Relaxed surfaces of Rh (R3m)

Miller indices refer to the conventional cell with roughly a = 5.4 Å, c = 96.9 Å. A slab's termination, or an adsorbate's site, needn't be the most stable one. Unless it was free, the lattice is the bulk crystal's, which may come from another functional.

A (0001) slab (Rh57), relaxed in r2SCAN with the first 40 atoms held:
57
Lattice="5.3664 0 0 -2.6832 4.6475 0 0 0 44.7482" pbc="T T F"
Rh 1.339 0.773 13.395
Rh 4.028 0.773 13.395
Rh 0 3.098 13.37
Rh 2.683 3.102 13.395
Rh 2.683 1.549 15.588
Rh 0 1.55 15.592
Rh -1.341 3.872 15.592
Rh 1.341 3.872 15.592
Rh 0 0 17.796
Rh -1.341 2.324 17.783
Rh 1.341 2.324 17.783
Rh 0 4.647 17.783
Rh 1.342 0.775 19.982
Rh 4.025 0.775 19.982
Rh 0 3.098 19.981
Rh 2.683 3.098 19.982
Rh 2.683 1.549 22.174
Rh 0 1.55 22.179
Rh -1.341 3.872 22.179
Rh 1.341 3.872 22.179
Rh 0 0 24.375
Rh 2.683 0 24.372
Rh 1.342 2.323 24.372
Rh 4.024 2.323 24.372
Rh 1.342 0.775 26.569
Rh 4.025 0.775 26.569
Rh 0 3.098 26.567
Rh 2.683 3.098 26.569
Rh 0 1.549 28.765
Rh 2.683 1.549 28.761
Rh -1.342 3.873 28.765
Rh 1.342 3.873 28.765
Rh 0 0 30.964
Rh -1.341 2.324 30.959
Rh 1.341 2.324 30.959
Rh 0 4.647 30.959
Rh 1.336 0.771 33.157
Rh 4.031 0.771 33.157
Rh 0 3.098 33.176
Rh 2.683 3.105 33.157
Rh 0 0 7.155
Rh 2.683 1.549 9.022
Rh 0 1.596 9.026
Rh -1.301 3.849 9.026
Rh 1.301 3.849 9.026
Rh 0 0 11.226
Rh 2.683 0.005 11.198
Rh 1.346 2.321 11.198
Rh 4.02 2.321 11.198
Rh 0 1.548 35.34
Rh 2.683 1.549 35.334
Rh -1.343 3.873 35.34
Rh 1.343 3.873 35.34
Rh 0 0 37.494
Rh 2.683 0.001 37.491
Rh 1.342 2.323 37.491
Rh 4.024 2.323 37.491

A (01-18) slab (Rh171), relaxed in r2SCAN with the first 57 atoms held:
171
Lattice="5.3664 0 0 0 34.5794 0 0 0 26.0735" pbc="T T F"
Rh 0 0.579 11.547
Rh 2.683 0.654 11.509
Rh 1.333 2.923 11.622
Rh 4.033 2.923 11.622
Rh 2.683 5.231 11.673
Rh 0 5.256 11.68
Rh 1.342 7.583 11.747
Rh 4.024 7.583 11.747
Rh 0 9.918 11.813
Rh 2.683 9.906 11.809
Rh 1.342 12.236 11.874
Rh 4.025 12.236 11.874
Rh 0 14.566 11.937
Rh 2.683 14.56 11.936
Rh 1.342 16.89 12.001
Rh 4.024 16.89 12.001
Rh 0 19.217 12.065
Rh 2.683 19.219 12.066
Rh 1.342 21.547 12.129
Rh 4.024 21.547 12.129
Rh 0 23.872 12.193
Rh 2.683 23.878 12.194
Rh 1.348 26.201 12.26
Rh 4.019 26.201 12.26
Rh 0 28.482 12.303
Rh 2.683 28.529 12.328
Rh 2.683 32.912 12.344
Rh 1.307 30.821 12.392
Rh 4.06 30.821 12.392
Rh 0 2.095 13.778
Rh 2.683 2.118 13.797
Rh 1.287 34.367 13.766
Rh 4.079 34.367 13.766
Rh 1.344 4.422 13.853
Rh 4.022 4.422 13.853
Rh 0 6.747 13.915
Rh 2.683 6.751 13.915
Rh 1.342 9.073 13.978
Rh 4.024 9.073 13.978
Rh 0 11.404 14.043
Rh 2.683 11.403 14.043
Rh 1.343 13.732 14.108
Rh 4.024 13.732 14.108
Rh 0 16.061 14.172
Rh 2.683 16.058 14.17
Rh 1.342 18.386 14.235
Rh 4.025 18.386 14.235
Rh 0 20.714 14.299
Rh 2.683 20.71 14.297
Rh 1.341 23.04 14.361
Rh 4.025 23.04 14.361
Rh 0 25.387 14.433
Rh 2.683 25.372 14.42
Rh 1.348 27.7 14.488
Rh 4.019 27.7 14.488
Rh 0 30.01 14.505
Rh 2.683 30.052 14.565
Rh 2.683 2.338 7.306
Rh 0 2.378 7.295
Rh 1.35 4.627 7.342
Rh 4.016 4.627 7.342
Rh 0 6.923 7.407
Rh 2.683 6.945 7.402
Rh 1.342 9.267 7.46
Rh 4.025 9.267 7.46
Rh 0 11.588 7.523
Rh 2.683 11.591 7.525
Rh 1.342 13.914 7.587
Rh 4.025 13.914 7.587
Rh 0 16.241 7.649
Rh 2.683 16.241 7.652
Rh 1.341 18.566 7.714
Rh 4.025 18.566 7.714
Rh 0 20.902 7.781
Rh 2.683 20.894 7.78
Rh 1.341 23.222 7.845
Rh 4.025 23.222 7.845
Rh 2.683 25.532 7.912
Rh 0 25.552 7.912
Rh 0 34.499 7.857
Rh 1.336 27.885 7.983
Rh 4.031 27.885 7.983
Rh 2.683 30.163 8.004
Rh 0 30.21 8.066
Rh 1.354 32.448 8.226
Rh 4.012 32.448 8.226
Rh 1.357 1.4 9.4
Rh 4.01 1.4 9.4
Rh 2.683 3.719 9.459
Rh 0 3.781 9.476
Rh 1.342 6.092 9.54
Rh 4.025 6.092 9.54
Rh 0 8.427 9.59
Rh 2.683 8.418 9.586
Rh 1.34 10.749 9.653
Rh 4.026 10.749 9.653
Rh 0 13.076 9.715
Rh 2.683 13.077 9.716
Rh 1.341 15.403 9.779
Rh 4.025 15.403 9.779
Rh 0 17.728 9.842
Rh 2.683 17.732 9.845
Rh 1.342 20.056 9.905
Rh 4.025 20.056 9.905
Rh 0 22.381 9.972
Rh 2.683 22.383 9.974
Rh 1.342 24.713 10.042
Rh 4.024 24.713 10.042
Rh 0 27.04 10.091
Rh 2.683 27.05 10.102
Rh 1.335 29.368 10.167
Rh 4.031 29.368 10.167
Rh 2.683 31.668 10.22
Rh 0 31.822 10.341
Rh 0 33.541 15.816
Rh 1.344 1.273 15.935
Rh 4.023 1.273 15.935
Rh 2.683 33.483 15.878
Rh 0 3.583 16.004
Rh 2.683 3.608 16.015
Rh 1.341 5.923 16.067
Rh 4.026 5.923 16.067
Rh 0 8.246 16.135
Rh 2.683 8.255 16.136
Rh 1.341 10.574 16.2
Rh 4.025 10.574 16.2
Rh 0 12.896 16.264
Rh 2.683 12.898 16.263
Rh 1.341 15.221 16.33
Rh 4.025 15.221 16.33
Rh 0 17.546 16.392
Rh 2.683 17.542 16.391
Rh 1.341 19.869 16.456
Rh 4.025 19.869 16.456
Rh 0 22.194 16.525
Rh 2.683 22.191 16.522
Rh 1.337 24.507 16.561
Rh 4.03 24.507 16.561
Rh 0 26.843 16.635
Rh 2.683 26.819 16.637
Rh 1.372 29.2 16.702
Rh 3.994 29.2 16.702
Rh 0 31.272 16.773
Rh 0 0.528 18.086
Rh 2.683 0.559 18.064
Rh 1.334 2.807 18.139
Rh 4.033 2.807 18.139
Rh 1.401 32.886 18.058
Rh 3.965 32.886 18.058
Rh 0 5.119 18.197
Rh 2.683 5.126 18.205
Rh 1.342 7.428 18.265
Rh 4.024 7.428 18.265
Rh 0 9.741 18.327
Rh 2.683 9.744 18.328
Rh 1.342 12.066 18.394
Rh 4.024 12.066 18.394
Rh 0 14.386 18.459
Rh 2.683 14.386 18.458
Rh 1.342 16.711 18.523
Rh 4.024 16.711 18.523
Rh 0 19.031 18.587
Rh 2.683 19.03 18.585
Rh 1.341 21.349 18.649
Rh 4.025 21.349 18.649
Rh 0 23.684 18.708
Rh 2.683 23.687 18.702
Rh 2.683 28.241 18.749
Rh 1.337 25.977 18.765
Rh 4.03 25.977 18.765
Rh 0 28.256 18.769

A (0001) slab (Rh114), relaxed in r2SCAN with the first 80 atoms held:
114
Lattice="5.3664 0 0 0 9.2949 0 0 0 46.6222" pbc="T T F"
Rh 1.339 0.773 13.395
Rh 4.028 0.773 13.395
Rh 0 3.098 13.37
Rh 2.683 3.102 13.395
Rh 1.344 5.42 13.395
Rh 4.022 5.42 13.395
Rh 0 7.749 13.395
Rh 2.683 7.746 13.37
Rh 2.683 1.549 15.588
Rh 0 1.55 15.592
Rh 1.341 3.872 15.592
Rh 4.026 3.872 15.592
Rh 0 6.197 15.588
Rh 2.683 6.197 15.592
Rh 1.342 8.52 15.592
Rh 4.024 8.52 15.592
Rh 0 0 17.796
Rh 2.683 -0.001 17.783
Rh 1.341 2.324 17.783
Rh 4.025 2.324 17.783
Rh 0 4.647 17.783
Rh 2.683 4.647 17.796
Rh 1.342 6.972 17.783
Rh 4.024 6.972 17.783
Rh 1.342 0.775 19.982
Rh 4.025 0.775 19.982
Rh 0 3.098 19.981
Rh 2.683 3.098 19.982
Rh 1.342 5.422 19.982
Rh 4.025 5.422 19.982
Rh 0 7.746 19.982
Rh 2.683 7.746 19.981
Rh 2.683 1.549 22.174
Rh 0 1.55 22.179
Rh 1.341 3.872 22.179
Rh 4.026 3.872 22.179
Rh 0 6.197 22.174
Rh 2.683 6.198 22.179
Rh 1.343 8.52 22.179
Rh 4.024 8.52 22.179
Rh 0 0 24.375
Rh 2.683 0 24.372
Rh 1.342 2.323 24.372
Rh 4.024 2.323 24.372
Rh 0 4.648 24.372
Rh 2.683 4.647 24.375
Rh 1.341 6.971 24.372
Rh 4.025 6.971 24.372
Rh 1.342 0.775 26.569
Rh 4.025 0.775 26.569
Rh 0 3.098 26.567
Rh 2.683 3.098 26.569
Rh 1.341 5.422 26.569
Rh 4.025 5.422 26.569
Rh 0 7.746 26.569
Rh 2.683 7.746 26.567
Rh 0 1.549 28.765
Rh 2.683 1.549 28.761
Rh 1.342 3.873 28.765
Rh 4.024 3.873 28.765
Rh 0 6.197 28.761
Rh 2.683 6.196 28.765
Rh 1.341 8.521 28.765
Rh 4.025 8.521 28.765
Rh 0 0 30.964
Rh 2.683 -0.001 30.959
Rh 1.341 2.324 30.959
Rh 4.025 2.324 30.959
Rh 0 4.647 30.959
Rh 2.683 4.647 30.964
Rh 1.342 6.972 30.959
Rh 4.024 6.972 30.959
Rh 1.336 0.771 33.157
Rh 4.031 0.771 33.157
Rh 0 3.098 33.176
Rh 2.683 3.105 33.157
Rh 1.348 5.419 33.157
Rh 4.019 5.419 33.157
Rh 2.683 7.746 33.176
Rh 0 7.753 33.157
Rh 0 0.028 7.173
Rh 0 1.626 9.025
Rh 2.683 1.553 9.033
Rh 0 6.191 9.048
Rh 1.386 8.486 9.027
Rh 3.98 8.486 9.027
Rh 1.345 3.883 9.058
Rh 4.021 3.883 9.058
Rh 2.683 6.176 9.056
Rh 0 0.001 11.22
Rh 2.683 0 11.196
Rh 1.344 2.314 11.2
Rh 4.023 2.314 11.2
Rh 2.683 4.647 11.214
Rh 0 4.656 11.216
Rh 1.338 6.977 11.207
Rh 4.029 6.977 11.207
Rh 0 1.554 35.342
Rh 2.683 1.552 35.344
Rh 1.342 3.872 35.346
Rh 4.024 3.872 35.346
Rh 0 6.19 35.338
Rh 2.683 6.187 35.345
Rh 1.339 8.522 35.34
Rh 4.028 8.522 35.34
Rh 2.683 0.005 37.485
Rh 1.367 2.304 37.543
Rh 4 2.304 37.543
Rh 0 4.686 37.548
Rh 2.683 4.655 37.518
Rh 1.339 6.971 37.489
Rh 4.027 6.971 37.489
Rh 0 9.284 37.499
Rh 0 3.113 39.438

A (01-18) slab (Rh171), relaxed in r2SCAN with the first 57 atoms held:
171
Lattice="5.3664 0 0 0 34.5794 0 0 0 25.9829" pbc="T T F"
Rh 1.396 1.453 11.509
Rh 3.971 1.453 11.509
Rh 0 3.783 11.54
Rh 2.683 3.761 11.521
Rh 1.339 6.087 11.597
Rh 4.028 6.087 11.597
Rh 0 8.416 11.658
Rh 2.683 8.412 11.658
Rh 1.341 10.739 11.721
Rh 4.025 10.739 11.721
Rh 0 13.068 11.786
Rh 2.683 13.069 11.786
Rh 1.341 15.398 11.851
Rh 4.026 15.398 11.851
Rh 0 17.723 11.913
Rh 2.683 17.726 11.915
Rh 1.341 20.052 11.978
Rh 4.025 20.052 11.978
Rh 0 22.376 12.04
Rh 2.683 22.38 12.042
Rh 1.342 24.705 12.104
Rh 4.024 24.705 12.104
Rh 0 27.038 12.163
Rh 2.683 27.053 12.176
Rh 1.336 29.366 12.231
Rh 4.031 29.366 12.231
Rh 2.683 31.675 12.248
Rh 0 31.718 12.308
Rh 0 0.579 13.629
Rh 2.683 0.654 13.59
Rh 1.333 2.923 13.704
Rh 4.033 2.923 13.704
Rh 2.683 5.231 13.755
Rh 0 5.256 13.761
Rh 1.342 7.583 13.829
Rh 4.024 7.583 13.829
Rh 0 9.918 13.895
Rh 2.683 9.906 13.891
Rh 1.342 12.236 13.955
Rh 4.025 12.236 13.955
Rh 0 14.566 14.019
Rh 2.683 14.56 14.018
Rh 1.342 16.89 14.083
Rh 4.024 16.89 14.083
Rh 0 19.217 14.146
Rh 2.683 19.219 14.147
Rh 1.342 21.547 14.211
Rh 4.024 21.547 14.211
Rh 0 23.872 14.275
Rh 2.683 23.878 14.276
Rh 1.348 26.201 14.342
Rh 4.019 26.201 14.342
Rh 0 28.482 14.384
Rh 2.683 28.529 14.41
Rh 2.683 32.912 14.426
Rh 1.307 30.821 14.474
Rh 4.06 30.821 14.474
Rh 1.353 3.232 7.222
Rh 4.013 3.232 7.222
Rh 0 5.491 7.246
Rh 2.683 5.497 7.244
Rh 1.343 7.775 7.319
Rh 4.023 7.775 7.319
Rh 0 10.109 7.37
Rh 2.683 10.112 7.373
Rh 1.342 12.427 7.434
Rh 4.025 12.427 7.434
Rh 0 14.745 7.498
Rh 2.683 14.746 7.499
Rh 1.342 17.067 7.563
Rh 4.024 17.067 7.563
Rh 0 19.385 7.626
Rh 2.683 19.385 7.626
Rh 1.342 21.708 7.691
Rh 4.024 21.708 7.691
Rh 2.683 24.018 7.75
Rh 0 24.024 7.755
Rh 1.344 26.322 7.814
Rh 4.023 26.322 7.814
Rh 2.683 28.643 7.869
Rh 0 28.651 7.901
Rh 1.351 30.924 7.938
Rh 4.015 30.924 7.938
Rh 0 33.125 8
Rh 2.683 33.171 8.085
Rh 0 2.323 9.217
Rh 2.683 2.264 9.306
Rh 1.345 4.611 9.387
Rh 4.021 4.611 9.387
Rh 0 6.931 9.459
Rh 2.683 6.946 9.456
Rh 1.341 9.265 9.495
Rh 4.026 9.265 9.495
Rh 0 11.586 9.564
Rh 2.683 11.591 9.565
Rh 1.342 13.91 9.63
Rh 4.025 13.91 9.63
Rh 0 16.232 9.69
Rh 2.683 16.234 9.693
Rh 1.342 18.558 9.757
Rh 4.025 18.558 9.757
Rh 0 20.88 9.817
Rh 2.683 20.879 9.82
Rh 1.342 23.203 9.884
Rh 4.025 23.203 9.884
Rh 0 25.529 9.949
Rh 0 0 10.048
Rh 2.683 25.525 9.955
Rh 1.338 27.843 10.011
Rh 4.029 27.843 10.011
Rh 2.683 30.126 10.063
Rh 0 30.167 10.095
Rh 1.36 32.482 10.181
Rh 4.006 32.482 10.181
Rh 0 2.097 15.842
Rh 1.306 34.374 15.836
Rh 4.061 34.374 15.836
Rh 2.683 2.117 15.878
Rh 1.344 4.418 15.927
Rh 4.023 4.418 15.927
Rh 0 6.746 15.976
Rh 2.683 6.743 15.977
Rh 1.341 9.074 16.049
Rh 4.025 9.074 16.049
Rh 0 11.403 16.12
Rh 2.683 11.4 16.116
Rh 1.342 13.728 16.177
Rh 4.025 13.728 16.177
Rh 0 16.058 16.242
Rh 2.683 16.055 16.24
Rh 1.342 18.385 16.305
Rh 4.025 18.385 16.305
Rh 0 20.711 16.37
Rh 2.683 20.712 16.369
Rh 1.342 23.043 16.433
Rh 4.024 23.043 16.433
Rh 0 25.375 16.481
Rh 2.683 25.382 16.498
Rh 1.347 27.704 16.546
Rh 4.02 27.704 16.546
Rh 0 30.033 16.562
Rh 2.683 30.104 16.622
Rh 2.683 33.51 17.851
Rh 0 33.602 17.868
Rh 1.354 1.252 18.013
Rh 4.012 1.252 18.013
Rh 0 3.553 18.04
Rh 2.683 3.594 18.051
Rh 1.341 5.919 18.11
Rh 4.025 5.919 18.11
Rh 0 8.233 18.179
Rh 2.683 8.244 18.179
Rh 1.343 10.56 18.242
Rh 4.023 10.56 18.242
Rh 0 12.895 18.306
Rh 2.683 12.895 18.305
Rh 1.342 15.221 18.37
Rh 4.024 15.221 18.37
Rh 2.683 17.546 18.433
Rh 0 17.552 18.434
Rh 1.342 19.879 18.497
Rh 4.024 19.879 18.497
Rh 0 22.217 18.56
Rh 2.683 22.204 18.559
Rh 1.335 24.549 18.62
Rh 4.032 24.549 18.62
Rh 0 26.88 18.675
Rh 2.683 26.856 18.683
Rh 1.359 29.206 18.682
Rh 4.007 29.206 18.682
Rh 0 31.373 18.665

A (01-15) slab (Rh171), relaxed in r2SCAN with the first 79 atoms held:
171
Lattice="5.3664 0 0 2.6832 33.1985 0 0 0 28.811" pbc="T T F"
Rh 1.342 10.468 11.403
Rh 4.025 10.468 11.403
Rh 2.683 8.149 11.644
Rh 5.366 8.162 11.646
Rh 5.366 28.433 11.689
Rh 2.683 28.483 11.743
Rh 1.342 5.838 11.886
Rh 4.024 5.838 11.886
Rh 4.019 26.141 11.974
Rh 6.714 26.141 11.974
Rh 2.683 3.497 12.12
Rh 5.366 3.522 12.123
Rh 2.683 23.824 12.211
Rh 5.366 23.841 12.222
Rh 1.333 1.202 12.371
Rh 4.033 1.202 12.371
Rh 4.025 21.504 12.457
Rh 6.707 21.504 12.457
Rh 2.683 32.067 12.603
Rh 5.366 32.136 12.555
Rh 2.683 19.186 12.698
Rh 5.366 19.19 12.7
Rh 4.025 16.874 12.94
Rh 6.708 16.874 12.94
Rh 2.683 14.557 13.18
Rh 5.366 14.56 13.181
Rh 1.343 12.243 13.423
Rh 4.024 12.243 13.423
Rh 2.683 9.925 13.662
Rh 5.366 9.926 13.663
Rh 5.366 29.944 13.686
Rh 1.342 7.607 13.903
Rh 4.024 7.607 13.903
Rh 3.99 27.877 14.008
Rh 6.743 27.877 14.008
Rh 2.683 5.296 14.144
Rh 5.366 5.292 14.144
Rh 2.683 25.546 14.224
Rh 5.366 25.597 14.244
Rh 1.344 2.979 14.387
Rh 4.022 2.979 14.387
Rh 4.031 23.279 14.481
Rh 6.702 23.279 14.481
Rh 2.683 0.688 14.632
Rh 5.366 0.663 14.616
Rh 2.683 20.961 14.718
Rh 5.366 20.967 14.719
Rh 3.971 31.572 14.906
Rh 6.762 31.572 14.906
Rh 4.025 18.648 14.959
Rh 6.708 18.648 14.959
Rh 2.683 16.33 15.199
Rh 5.366 16.332 15.2
Rh 1.341 14.015 15.44
Rh 4.025 14.015 15.44
Rh 2.683 11.701 15.681
Rh 5.366 11.696 15.68
Rh 1.342 9.384 15.922
Rh 4.025 9.384 15.922
Rh 2.683 7.078 16.165
Rh 5.366 7.065 16.163
Rh 2.683 27.349 16.208
Rh 5.366 27.399 16.262
Rh 1.341 4.754 16.405
Rh 4.026 4.754 16.405
Rh 4.031 25.057 16.493
Rh 6.702 25.057 16.493
Rh 2.683 2.438 16.642
Rh 5.366 2.412 16.639
Rh 5.366 22.74 16.73
Rh 2.683 22.757 16.741
Rh 1.35 0.117 16.89
Rh 4.016 0.117 16.89
Rh 4.024 20.42 16.977
Rh 6.709 20.42 16.977
Rh 5.366 30.982 17.122
Rh 2.683 31.052 17.074
Rh 2.683 18.106 17.219
Rh 5.366 18.102 17.218
Rh 2.683 29.387 7.348
Rh 5.366 29.379 7.393
Rh 4.034 27.163 7.532
Rh 6.699 27.163 7.532
Rh 5.366 24.885 7.749
Rh 2.683 24.897 7.776
Rh 4.029 22.568 7.994
Rh 6.704 22.568 7.994
Rh 2.683 20.269 8.234
Rh 5.366 20.27 8.232
Rh 4.026 17.965 8.474
Rh 6.707 17.965 8.474
Rh 2.683 15.647 8.714
Rh 5.366 15.65 8.714
Rh 1.342 13.336 8.953
Rh 4.025 13.336 8.953
Rh 2.683 31.155 9.094
Rh 2.683 11.024 9.187
Rh 5.366 11.023 9.187
Rh 1.342 8.706 9.426
Rh 4.025 8.706 9.426
Rh 4.031 29.027 9.572
Rh 6.702 29.027 9.572
Rh 2.683 6.388 9.667
Rh 5.366 6.393 9.671
Rh 5.366 26.663 9.729
Rh 2.683 26.685 9.755
Rh 1.339 4.066 9.909
Rh 4.027 4.066 9.909
Rh 4.022 24.363 9.971
Rh 6.711 24.363 9.971
Rh 2.683 1.768 10.12
Rh 5.366 1.768 10.133
Rh 2.683 22.051 10.21
Rh 5.366 22.052 10.218
Rh 4.084 32.673 10.378
Rh 6.649 32.673 10.378
Rh 4.024 19.734 10.454
Rh 6.709 19.734 10.454
Rh 2.683 17.418 10.688
Rh 5.366 17.416 10.691
Rh 1.342 15.103 10.933
Rh 4.025 15.103 10.933
Rh 2.683 12.786 11.173
Rh 5.366 12.787 11.174
Rh 1.342 15.788 17.447
Rh 4.025 15.788 17.447
Rh 2.683 13.475 17.689
Rh 5.366 13.47 17.687
Rh 1.342 11.159 17.93
Rh 4.025 11.159 17.93
Rh 5.366 8.846 18.171
Rh 2.683 8.851 18.172
Rh 2.683 28.84 18.227
Rh 1.342 6.537 18.404
Rh 4.025 6.537 18.404
Rh 4.055 26.749 18.45
Rh 6.678 26.749 18.45
Rh 2.683 4.229 18.642
Rh 5.366 4.227 18.642
Rh 5.366 24.44 18.726
Rh 2.683 24.475 18.723
Rh 1.339 1.926 18.89
Rh 4.027 1.926 18.89
Rh 4.019 22.172 18.955
Rh 6.714 22.172 18.955
Rh 2.683 32.835 19.132
Rh 5.366 32.816 19.108
Rh 2.683 19.866 19.194
Rh 5.366 19.855 19.195
Rh 4.026 17.548 19.433
Rh 6.707 17.548 19.433
Rh 4.062 30.517 19.412
Rh 6.671 30.517 19.412
Rh 2.683 15.24 19.669
Rh 5.366 15.236 19.668
Rh 1.341 12.93 19.908
Rh 4.025 12.93 19.908
Rh 2.683 10.621 20.15
Rh 5.366 10.623 20.149
Rh 1.342 8.311 20.39
Rh 4.025 8.311 20.39
Rh 2.683 6.012 20.627
Rh 5.366 6.02 20.626
Rh 1.34 3.728 20.863
Rh 4.026 3.728 20.863
Rh 2.683 1.409 21.097
Rh 5.366 1.414 21.096
Rh 4.026 32.37 21.364
Rh 6.707 32.37 21.364
Rh 2.683 30.181 21.554
Rh 5.366 30.18 21.571

A (01-15) slab (Rh171), relaxed in r2SCAN with the first 65 atoms held:
171
Lattice="5.3664 0 0 2.6832 33.1985 0 0 0 27.8447" pbc="T T F"
Rh 2.683 23.13 11.449
Rh 5.366 23.136 11.449
Rh 1.287 0.542 11.636
Rh 4.079 0.542 11.636
Rh 4.025 20.817 11.689
Rh 6.708 20.817 11.689
Rh 2.683 18.498 11.93
Rh 5.366 18.501 11.93
Rh 1.341 16.183 12.171
Rh 4.025 16.183 12.171
Rh 2.683 13.87 12.411
Rh 5.366 13.865 12.411
Rh 1.342 11.553 12.653
Rh 4.025 11.553 12.653
Rh 2.683 9.246 12.896
Rh 5.366 9.234 12.894
Rh 2.683 29.517 12.939
Rh 5.366 29.567 12.992
Rh 1.341 6.923 13.136
Rh 4.026 6.923 13.136
Rh 4.031 27.226 13.224
Rh 6.702 27.226 13.224
Rh 2.683 4.607 13.373
Rh 5.366 4.581 13.37
Rh 2.683 24.925 13.472
Rh 5.366 24.908 13.461
Rh 1.35 2.286 13.621
Rh 4.016 2.286 13.621
Rh 4.024 22.588 13.707
Rh 6.709 22.588 13.707
Rh 5.366 0.022 13.805
Rh 2.683 20.275 13.95
Rh 5.366 20.271 13.948
Rh 5.366 33.151 13.852
Rh 4.025 17.958 14.19
Rh 6.708 17.958 14.19
Rh 2.683 15.645 14.431
Rh 5.366 15.641 14.43
Rh 1.341 13.327 14.672
Rh 4.026 13.327 14.672
Rh 2.683 11.01 14.913
Rh 5.366 11.01 14.912
Rh 2.683 31.028 14.936
Rh 1.341 8.692 15.152
Rh 4.025 8.692 15.152
Rh 4.06 28.961 15.257
Rh 6.673 28.961 15.257
Rh 2.683 6.377 15.394
Rh 5.366 6.381 15.394
Rh 5.366 26.63 15.474
Rh 2.683 26.681 15.493
Rh 1.339 4.063 15.637
Rh 4.028 4.063 15.637
Rh 4.019 24.364 15.73
Rh 6.714 24.364 15.73
Rh 2.683 1.747 15.866
Rh 5.366 1.772 15.882
Rh 5.366 22.046 15.968
Rh 2.683 22.051 15.968
Rh 4.024 19.733 16.208
Rh 6.709 19.733 16.208
Rh 4.079 32.656 16.156
Rh 6.654 32.656 16.156
Rh 2.683 17.416 16.45
Rh 5.366 17.414 16.449
Rh 4.025 21.807 7.279
Rh 6.707 21.807 7.279
Rh 2.683 19.556 7.475
Rh 5.366 19.554 7.477
Rh 4.024 17.274 7.706
Rh 6.708 17.274 7.706
Rh 2.683 14.955 7.943
Rh 5.366 14.955 7.943
Rh 1.341 12.65 8.185
Rh 4.025 12.65 8.185
Rh 2.683 10.345 8.424
Rh 5.366 10.349 8.425
Rh 5.366 30.408 8.546
Rh 2.683 30.45 8.62
Rh 1.342 8.041 8.663
Rh 4.025 8.041 8.663
Rh 4.016 28.216 8.759
Rh 6.717 28.216 8.759
Rh 2.683 5.717 8.913
Rh 5.366 5.738 8.903
Rh 2.683 25.948 8.996
Rh 5.366 25.961 9.024
Rh 1.331 3.435 9.146
Rh 4.035 3.435 9.146
Rh 4.024 23.666 9.149
Rh 6.709 23.666 9.149
Rh 2.683 1.227 9.368
Rh 5.366 1.152 9.403
Rh 2.683 21.366 9.453
Rh 5.366 21.37 9.456
Rh 4.025 19.036 9.704
Rh 6.708 19.036 9.704
Rh 2.683 16.727 9.923
Rh 5.366 16.728 9.923
Rh 1.342 14.421 10.163
Rh 4.025 14.421 10.163
Rh 2.683 12.107 10.407
Rh 5.366 12.106 10.408
Rh 5.366 32.115 10.378
Rh 1.342 9.792 10.646
Rh 4.024 9.792 10.646
Rh 4.007 30.047 10.79
Rh 6.726 30.047 10.79
Rh 2.683 7.484 10.886
Rh 5.366 7.479 10.883
Rh 2.683 27.691 10.973
Rh 5.366 27.735 11.002
Rh 1.342 5.17 11.138
Rh 4.024 5.17 11.138
Rh 4.029 25.417 11.217
Rh 6.704 25.417 11.217
Rh 5.366 2.845 11.361
Rh 2.683 2.875 11.373
Rh 1.342 15.102 16.682
Rh 4.025 15.102 16.682
Rh 2.683 12.783 16.919
Rh 5.366 12.786 16.918
Rh 1.342 10.472 17.16
Rh 4.025 10.472 17.16
Rh 2.683 8.154 17.398
Rh 5.366 8.164 17.398
Rh 5.366 28.442 17.451
Rh 2.683 28.516 17.475
Rh 1.342 5.841 17.639
Rh 4.024 5.841 17.639
Rh 4.018 26.136 17.729
Rh 6.715 26.136 17.729
Rh 2.683 3.51 17.874
Rh 5.366 3.535 17.884
Rh 5.366 23.826 17.938
Rh 2.683 23.833 17.953
Rh 1.339 1.21 18.113
Rh 4.028 1.21 18.113
Rh 4.024 21.476 18.2
Rh 6.709 21.476 18.2
Rh 5.366 32.107 18.299
Rh 2.683 32.033 18.352
Rh 2.683 19.152 18.499
Rh 5.366 19.155 18.5
Rh 4.025 16.863 18.663
Rh 6.708 16.863 18.663
Rh 2.683 14.544 18.904
Rh 5.366 14.549 18.902
Rh 1.342 12.238 19.14
Rh 4.025 12.238 19.14
Rh 2.683 9.922 19.378
Rh 5.366 9.928 19.379
Rh 5.366 29.955 19.51
Rh 1.341 7.619 19.617
Rh 4.025 7.619 19.617
Rh 3.986 27.877 19.663
Rh 6.746 27.877 19.663
Rh 2.683 5.317 19.854
Rh 5.366 5.325 19.861
Rh 5.366 25.565 19.943
Rh 2.683 25.538 19.956
Rh 1.349 3.017 20.097
Rh 4.017 3.017 20.097
Rh 4.035 23.285 20.172
Rh 6.698 23.285 20.172
Rh 2.683 0.75 20.345
Rh 5.366 0.773 20.312
Rh 2.683 21.026 20.37
Rh 5.366 21.035 20.373
Rh 3.967 31.73 20.584
Rh 6.766 31.73 20.584
